Relaxed crystal structures

I (Cmce), relaxed in PBE:
{"group": "Cmce", "cell": {"a": 9.093, "b": 4.615, "c": 9.824}, "sites": [["I", "8f", 0, 0.1596, 0.122]]}

I (Immm), relaxed in PBE:
{"group": "Immm", "cell": {"a": 2.982, "b": 3.764, "c": 9.124}, "sites": [["I", "2a", 0, 0, 0]]}

I (I4/mmm), relaxed in PBE:
{"group": "I4/mmm", "cell": {"a": 3.237, "c": 9.202}, "sites": [["I", "2a", 0, 0, 0]]}

I (Fm-3m), relaxed in PBE:
{"group": "Fm-3m", "cell": {"a": 5.19}, "sites": [["I", "4a", 0, 0, 0]]}

I (Pm-3m), relaxed in PBE:
{"group": "Pm-3m", "cell": {"a": 3.461}, "sites": [["I", "1a", 0, 0, 0]]}

I (I41/amd), relaxed in PBE:
{"group": "I4_1/amd", "origin": 2, "cell": {"a": 8.475, "c": 4.941}, "sites": [["I", "8c", 0, 0, 0]]}

I (P41212), relaxed in PBE:
{"group": "P4_12_12", "cell": {"a": 8.951, "c": 5.172}, "sites": [["I", "8b", 0.0505, 0.2596, 0.404]]}

I (Im-3m), relaxed in PBE:
{"group": "Im-3m", "cell": {"a": 6.485}, "sites": [["I", "6b", 0, 0.5, 0.5]]}

I (P41212), relaxed in PBE:
{"group": "P4_12_12", "cell": {"a": 4.742, "c": 17.124}, "sites": [["I", "8b", 0.1248, 0.8477, 0.0614]]}

I (P3121), relaxed in PBE:
{"group": "P3_121", "cell": {"a": 4.809, "c": 14.349}, "sites": [["I", "6c", 0.44, 0.2568, 0.0819]]}

I (P3121), relaxed in PBE:
{"group": "P3_121", "cell": {"a": 5.038, "c": 19.673}, "sites": [["I", "6c", 0.8242, 0.608, 0.055], ["I", "3b", 0.2881, 0, "5/6"]]}

I (P3121), relaxed in PBE:
{"group": "P3_121", "cell": {"a": 5.052, "c": 19.447}, "sites": [["I", "6c", 0.4168, -0.0409, 0.1093], ["I", "3a", 0.788, 0, "1/3"]]}
